Relaxed structures from a DFT study of the etch step *AlF + HF(g) → *AlF-F + H (on 1 O) (HF splitting its H-F bond) on amorphous Al2O3 with 7.2 F per nm²

They can include metastable forms, forms that only their symmetry keeps from distorting, and reference structures, such as a clean host or a free molecule. Many lattices were held, and may come from another functional. Learned potentials proposed many of the starting structures, and made any amorphous part.

A slab (36 Al, 9 F, 7 H and 53 O atoms), relaxed in r2SCAN+rVV10 with the first 52 atoms held:
105
Lattice="10.3634 0 0 -0.0736 10.699 0 0 0 25" pbc="T T F"
H 0.559 4.656 6
H 9.607 0.713 6.199
H 5.632 10.403 6.731
O 0.467 5.129 6.829
O 9.748 10.666 6.761
H 9.216 6.821 7.071
O 5.081 10.394 7.52
H 5.85 3.325 7.611
H 1.074 0.032 7.696
O 8.667 6.339 7.703
O 9.895 2.857 7.856
O 7.309 9.059 7.923
O 7.394 1.112 8.008
O 5.21 2.731 8.013
O 2.407 3.369 8.13
Al 9.449 4.684 8.081
Al 1.776 5.05 8.104
O 2.843 6.349 8.106
Al 8.641 10.293 8.097
O 1.708 0.529 8.281
Al 1.059 2.227 8.485
Al 5.694 1.061 8.626
O 7.882 4.029 8.639
O 9.609 8.793 8.656
Al 8.473 2.212 8.85
Al 5.698 9.097 8.78
Al 8.071 7.672 8.858
O 3.776 9.044 9.201
Al 3.864 3.176 9.336
O 0.419 4.942 9.326
O 9.387 0.712 9.424
Al 3.141 7.388 9.432
O 4.031 1.361 9.509
O 6.329 7.542 9.528
Al 2.936 10.63 9.5
O 5.972 10.427 9.972
Al 6.879 4.149 10.114
O 0.801 2.328 10.245
O 5.134 4.168 10.174
Al 10.305 8.272 10.16
O 1.593 7.613 10.329
O 9.011 7.104 10.36
O 7.605 2.534 10.503
O 2.728 4.054 10.619
Al 0.226 0.58 10.739
O 4.096 6.629 10.674
Al 0.954 4.024 10.781
O 1.936 10.629 10.955
O 7.274 5.504 11.122
Al 5.875 6.843 11.183
O 9.971 9.604 11.252
Al 4.009 4.947 11.604
Al 8.879 5.941 11.705
Al 5.892 10.095 11.681
O 10.071 4.608 11.891
Al 8.133 1.843 12.045
Al 1.992 7.236 12.039
O 9.812 1.268 12.226
O 6.343 8.38 12.206
O 7.014 0.563 12.468
O 2.485 5.626 12.529
O 5.218 5.714 12.641
O 0.308 7.431 12.65
Al 2.602 10.427 12.686
O 4.46 10.551 12.659
Al 10.079 9.137 12.901
O 2.771 8.527 12.976
O 8.053 3.244 13.113
O 2.3 1.426 13.329
O 5.221 2.493 13.3
O 8.617 5.898 13.532
O 0.904 10.177 13.588
Al 0.452 1.198 13.749
Al 9.563 4.272 13.712
Al 5.75 0.694 13.936
F 0.432 3.001 13.924
Al 7.055 8.494 13.948
O 8.841 8.505 13.935
Al 3.618 2.327 14.052
Al 6.636 3.163 14.197
Al 2.27 5.222 14.269
Al 9.979 6.961 14.342
Al 5.139 5.952 14.376
O 0.557 5.43 14.472
O 3.226 3.877 14.589
Al 2.765 8.139 14.718
O 6.599 9.998 14.679
O 6.492 7.059 14.795
O 3.474 6.521 14.851
O 9.52 1.168 15.037
O 6.18 4.648 15
F 4.275 1.031 15.055
O 6.825 1.68 15.078
F 1.063 7.871 15.147
Al 7.678 5.641 15.258
O 8.723 4.092 15.4
F 3.42 9.312 15.649
Al 7.921 0.393 15.668
F 9.012 6.739 15.851
Al 9.409 2.62 16.14
F 8.252 9.847 16.715
F 0.506 2.95 16.841
F 8.296 1.753 17.125
F 7.19 5.88 17.209
H 7.555 6.692 17.505

A slab (36 Al, 9 F, 7 H and 53 O atoms), relaxed in r2SCAN+rVV10 with the first 52 atoms held:
105
Lattice="10.3634 0 0 -0.0736 10.699 0 0 0 25" pbc="T T F"
H 0.559 4.656 6
H 9.607 0.713 6.199
H 5.632 10.403 6.731
O 0.467 5.129 6.829
O 9.748 10.666 6.761
H 9.216 6.821 7.071
O 5.081 10.394 7.52
H 5.85 3.325 7.611
H 1.074 0.032 7.696
O 8.667 6.339 7.703
O 9.895 2.857 7.856
O 7.309 9.059 7.923
O 7.394 1.112 8.008
O 5.21 2.731 8.013
O 2.407 3.369 8.13
Al 9.449 4.684 8.081
Al 1.776 5.05 8.104
O 2.843 6.349 8.106
Al 8.641 10.293 8.097
O 1.708 0.529 8.281
Al 1.059 2.227 8.485
Al 5.694 1.061 8.626
O 7.882 4.029 8.639
O 9.609 8.793 8.656
Al 8.473 2.212 8.85
Al 5.698 9.097 8.78
Al 8.071 7.672 8.858
O 3.776 9.044 9.201
Al 3.864 3.176 9.336
O 0.419 4.942 9.326
O 9.387 0.712 9.424
Al 3.141 7.388 9.432
O 4.031 1.361 9.509
O 6.329 7.542 9.528
Al 2.936 10.63 9.5
O 5.972 10.427 9.972
Al 6.879 4.149 10.114
O 0.801 2.328 10.245
O 5.134 4.168 10.174
Al 10.305 8.272 10.16
O 1.593 7.613 10.329
O 9.011 7.104 10.36
O 7.605 2.534 10.503
O 2.728 4.054 10.619
Al 0.226 0.58 10.739
O 4.096 6.629 10.674
Al 0.954 4.024 10.781
O 1.936 10.629 10.955
O 7.274 5.504 11.122
Al 5.875 6.843 11.183
O 9.971 9.604 11.252
Al 4.009 4.947 11.604
Al 8.879 5.942 11.705
Al 5.892 10.094 11.682
O 10.07 4.608 11.891
Al 8.133 1.842 12.045
Al 1.991 7.236 12.039
O 9.812 1.268 12.225
O 6.342 8.379 12.207
O 7.014 0.562 12.468
O 2.484 5.625 12.529
O 5.218 5.714 12.641
O 0.307 7.43 12.65
Al 2.602 10.426 12.686
O 4.459 10.55 12.658
Al 10.078 9.136 12.901
O 2.77 8.526 12.976
O 8.053 3.244 13.111
O 2.301 1.425 13.329
O 5.221 2.492 13.299
O 8.615 5.897 13.533
O 0.904 10.177 13.587
Al 0.453 1.198 13.747
Al 9.562 4.271 13.712
Al 5.748 0.694 13.936
F 0.433 3.002 13.921
O 8.84 8.503 13.936
Al 7.054 8.492 13.951
Al 3.619 2.327 14.052
Al 6.637 3.162 14.196
Al 2.268 5.222 14.268
Al 9.977 6.96 14.343
Al 5.138 5.949 14.376
O 0.556 5.43 14.472
O 3.225 3.876 14.59
Al 2.765 8.138 14.717
O 6.597 9.997 14.677
O 6.491 7.055 14.798
O 3.474 6.52 14.852
O 9.52 1.169 15.033
O 6.178 4.645 14.999
F 4.275 1.032 15.056
O 6.826 1.679 15.076
F 1.063 7.871 15.148
Al 7.677 5.638 15.258
O 8.722 4.088 15.398
F 3.421 9.31 15.649
Al 7.922 0.391 15.664
F 9.01 6.736 15.852
Al 9.407 2.618 16.139
F 8.26 9.842 16.702
F 0.502 2.953 16.844
F 8.295 1.748 17.122
F 7.193 5.848 17.209
H 7.583 6.636 17.533

A slab (36 Al, 9 F, 7 H and 53 O atoms), relaxed in r2SCAN+rVV10 with the first 52 atoms held:
105
Lattice="10.3634 0 0 -0.0736 10.699 0 0 0 25" pbc="T T F"
H 0.559 4.656 6
H 9.607 0.713 6.199
H 5.632 10.403 6.731
O 0.467 5.129 6.829
O 9.748 10.666 6.761
H 9.216 6.821 7.071
O 5.081 10.394 7.52
H 5.85 3.325 7.611
H 1.074 0.032 7.696
O 8.667 6.339 7.703
O 9.895 2.857 7.856
O 7.309 9.059 7.923
O 7.394 1.112 8.008
O 5.21 2.731 8.013
O 2.407 3.369 8.13
Al 9.449 4.684 8.081
Al 1.776 5.05 8.104
O 2.843 6.349 8.106
Al 8.641 10.293 8.097
O 1.708 0.529 8.281
Al 1.059 2.227 8.485
Al 5.694 1.061 8.626
O 7.882 4.029 8.639
O 9.609 8.793 8.656
Al 8.473 2.212 8.85
Al 5.698 9.097 8.78
Al 8.071 7.672 8.858
O 3.776 9.044 9.201
Al 3.864 3.176 9.336
O 0.419 4.942 9.326
O 9.387 0.712 9.424
Al 3.141 7.388 9.432
O 4.031 1.361 9.509
O 6.329 7.542 9.528
Al 2.936 10.63 9.5
O 5.972 10.427 9.972
Al 6.879 4.149 10.114
O 0.801 2.328 10.245
O 5.134 4.168 10.174
Al 10.305 8.272 10.16
O 1.593 7.613 10.329
O 9.011 7.104 10.36
O 7.605 2.534 10.503
O 2.728 4.054 10.619
Al 0.226 0.58 10.739
O 4.096 6.629 10.674
Al 0.954 4.024 10.781
O 1.936 10.629 10.955
O 7.274 5.504 11.122
Al 5.875 6.843 11.183
O 9.971 9.604 11.252
Al 4.009 4.947 11.604
Al 8.892 5.923 11.682
Al 5.879 10.126 11.678
O 10.072 4.577 11.881
Al 1.973 7.248 12.048
Al 8.136 1.864 12.052
O 9.808 1.277 12.218
O 6.338 8.4 12.183
O 7.008 0.588 12.47
O 2.458 5.629 12.523
O 5.206 5.706 12.682
O 0.307 7.443 12.672
Al 2.603 10.436 12.687
O 4.455 10.59 12.659
Al 10.08 9.128 12.911
O 2.764 8.534 12.989
O 8.054 3.254 13.136
O 2.307 1.457 13.333
O 5.248 2.546 13.332
O 8.615 5.916 13.438
O 0.913 10.19 13.572
Al 0.458 1.209 13.725
Al 9.511 4.302 13.721
Al 5.759 0.747 13.939
F 0.412 3.012 13.928
O 8.798 8.508 13.934
Al 7.028 8.55 13.885
Al 3.628 2.363 14.048
Al 6.662 3.222 14.233
Al 2.202 5.229 14.26
Al 9.833 6.924 14.343
Al 5.021 5.864 14.424
O 3.323 3.97 14.528
O 0.495 5.429 14.51
Al 2.669 8.133 14.731
O 6.583 10.034 14.667
O 3.364 6.51 14.888
O 6.002 7.385 14.852
O 9.539 1.101 15.008
F 4.271 1.065 15.055
O 6.835 1.716 15.101
O 6.285 4.759 15.078
F 0.965 7.888 15.159
O 8.813 3.934 15.487
H 5.636 7.941 15.562
Al 7.92 0.396 15.669
F 3.47 9.236 15.651
F 8.784 6.633 15.842
Al 7.745 5.211 16.063
Al 9.558 2.473 16.168
F 8.233 9.803 16.653
F 0.706 2.762 16.768
F 8.39 1.665 17.134
F 7.3 5.295 17.638

A slab (36 Al, 9 F, 7 H and 53 O atoms), relaxed in r2SCAN+rVV10 with the first 52 atoms held:
105
Lattice="10.3634 0 0 -0.0736 10.699 0 0 0 25" pbc="T T F"
H 0.559 4.656 6
H 9.607 0.713 6.199
H 5.632 10.403 6.731
O 0.467 5.129 6.829
O 9.748 10.666 6.761
H 9.216 6.821 7.071
O 5.081 10.394 7.52
H 5.85 3.325 7.611
H 1.074 0.032 7.696
O 8.667 6.339 7.703
O 9.895 2.857 7.856
O 7.309 9.059 7.923
O 7.394 1.112 8.008
O 5.21 2.731 8.013
O 2.407 3.369 8.13
Al 9.449 4.684 8.081
Al 1.776 5.05 8.104
O 2.843 6.349 8.106
Al 8.641 10.293 8.097
O 1.708 0.529 8.281
Al 1.059 2.227 8.485
Al 5.694 1.061 8.626
O 7.882 4.029 8.639
O 9.609 8.793 8.656
Al 8.473 2.212 8.85
Al 5.698 9.097 8.78
Al 8.071 7.672 8.858
O 3.776 9.044 9.201
Al 3.864 3.176 9.336
O 0.419 4.942 9.326
O 9.387 0.712 9.424
Al 3.141 7.388 9.432
O 4.031 1.361 9.509
O 6.329 7.542 9.528
Al 2.936 10.63 9.5
O 5.972 10.427 9.972
Al 6.879 4.149 10.114
O 0.801 2.328 10.245
O 5.134 4.168 10.174
Al 10.305 8.272 10.16
O 1.593 7.613 10.329
O 9.011 7.104 10.36
O 7.605 2.534 10.503
O 2.728 4.054 10.619
Al 0.226 0.58 10.739
O 4.096 6.629 10.674
Al 0.954 4.024 10.781
O 1.936 10.629 10.955
O 7.274 5.504 11.122
Al 5.875 6.843 11.183
O 9.971 9.604 11.252
Al 4.009 4.947 11.604
Al 8.891 5.938 11.669
Al 5.866 10.078 11.689
O 10.036 4.564 11.855
Al 8.089 1.81 12.029
Al 2.013 7.256 12.049
O 9.781 1.283 12.216
O 6.324 8.37 12.229
O 6.978 0.553 12.468
O 2.46 5.62 12.561
O 5.209 5.72 12.649
O 0.36 7.436 12.708
Al 2.588 10.455 12.692
O 4.437 10.569 12.657
Al 10.105 9.145 12.909
O 2.781 8.55 12.979
O 7.912 3.227 13.061
O 2.269 1.476 13.318
O 5.156 2.514 13.315
O 8.733 5.918 13.445
Al 9.312 4.204 13.605
O 0.899 10.226 13.579
Al 0.437 1.259 13.731
F 0.349 3.11 13.85
Al 5.727 0.695 13.944
O 8.846 8.529 13.928
Al 7.065 8.492 14.001
Al 3.581 2.328 14.101
Al 6.552 3.192 14.222
Al 2.401 5.255 14.301
Al 5.223 6.011 14.386
Al 9.89 7.004 14.359
O 3.141 3.828 14.721
Al 2.77 8.172 14.728
O 6.593 10.014 14.684
O 0.682 5.492 14.756
O 3.534 6.564 14.839
O 6.55 7.062 14.866
O 9.527 1.255 15.023
O 6.123 4.654 15.043
F 4.252 1.017 15.062
O 6.809 1.697 15.066
F 1.066 7.923 15.143
O 8.689 4.114 15.346
H 0.472 5.055 15.607
F 3.436 9.349 15.639
Al 7.924 0.427 15.66
Al 7.55 5.604 15.759
F 9.028 6.698 15.864
Al 9.376 2.676 16.14
F 8.387 9.875 16.613
F 0.467 3.248 16.718
F 8.304 1.772 17.118
F 7.231 5.559 17.379

A slab (36 Al, 9 F, 7 H and 53 O atoms), relaxed in r2SCAN+rVV10 with the first 52 atoms held:
105
Lattice="10.3634 0 0 -0.0736 10.699 0 0 0 25" pbc="T T F"
H 0.559 4.656 6
H 9.607 0.713 6.199
H 5.632 10.403 6.731
O 0.467 5.129 6.829
O 9.748 10.666 6.761
H 9.216 6.821 7.071
O 5.081 10.394 7.52
H 5.85 3.325 7.611
H 1.074 0.032 7.696
O 8.667 6.339 7.703
O 9.895 2.857 7.856
O 7.309 9.059 7.923
O 7.394 1.112 8.008
O 5.21 2.731 8.013
O 2.407 3.369 8.13
Al 9.449 4.684 8.081
Al 1.776 5.05 8.104
O 2.843 6.349 8.106
Al 8.641 10.293 8.097
O 1.708 0.529 8.281
Al 1.059 2.227 8.485
Al 5.694 1.061 8.626
O 7.882 4.029 8.639
O 9.609 8.793 8.656
Al 8.473 2.212 8.85
Al 5.698 9.097 8.78
Al 8.071 7.672 8.858
O 3.776 9.044 9.201
Al 3.864 3.176 9.336
O 0.419 4.942 9.326
O 9.387 0.712 9.424
Al 3.141 7.388 9.432
O 4.031 1.361 9.509
O 6.329 7.542 9.528
Al 2.936 10.63 9.5
O 5.972 10.427 9.972
Al 6.879 4.149 10.114
O 0.801 2.328 10.245
O 5.134 4.168 10.174
Al 10.305 8.272 10.16
O 1.593 7.613 10.329
O 9.011 7.104 10.36
O 7.605 2.534 10.503
O 2.728 4.054 10.619
Al 0.226 0.58 10.739
O 4.096 6.629 10.674
Al 0.954 4.024 10.781
O 1.936 10.629 10.955
O 7.274 5.504 11.122
Al 5.875 6.843 11.183
O 9.971 9.604 11.252
Al 4.009 4.947 11.604
Al 8.887 5.931 11.694
Al 5.887 10.116 11.685
O 10.066 4.573 11.88
Al 1.986 7.245 12.042
Al 8.13 1.879 12.072
O 9.801 1.281 12.218
O 6.32 8.389 12.209
O 6.996 0.606 12.467
O 2.467 5.625 12.527
O 5.213 5.705 12.652
O 0.312 7.433 12.657
Al 2.605 10.424 12.684
O 4.455 10.586 12.654
Al 10.07 9.124 12.904
O 2.775 8.53 12.975
O 8.069 3.244 13.227
O 2.302 1.432 13.329
O 5.217 2.547 13.331
O 8.643 5.891 13.468
O 0.907 10.174 13.562
Al 0.461 1.191 13.715
Al 9.549 4.29 13.706
Al 5.743 0.738 13.93
F 0.428 2.993 13.914
Al 7.015 8.505 13.944
O 8.802 8.496 13.921
Al 3.602 2.346 14.065
Al 6.606 3.214 14.254
Al 2.242 5.24 14.268
Al 9.88 6.935 14.32
Al 5.083 5.95 14.375
O 0.528 5.424 14.521
O 3.227 3.909 14.59
O 6.566 10.025 14.646
Al 2.699 8.155 14.725
O 3.423 6.537 14.851
O 6.329 7.166 14.87
O 9.542 1.068 15.009
F 4.278 1.061 15.06
O 6.839 1.705 15.098
O 6.216 4.718 15.071
F 0.995 7.866 15.136
Al 7.886 0.341 15.641
O 9.03 3.961 15.61
F 3.328 9.365 15.625
Al 7.279 5.97 15.842
F 8.916 6.663 15.852
H 9.63 4.584 16.058
Al 9.576 2.335 16.242
F 8.271 9.742 16.589
F 0.678 2.67 16.918
F 8.347 1.575 17.147
F 7.042 5.82 17.459
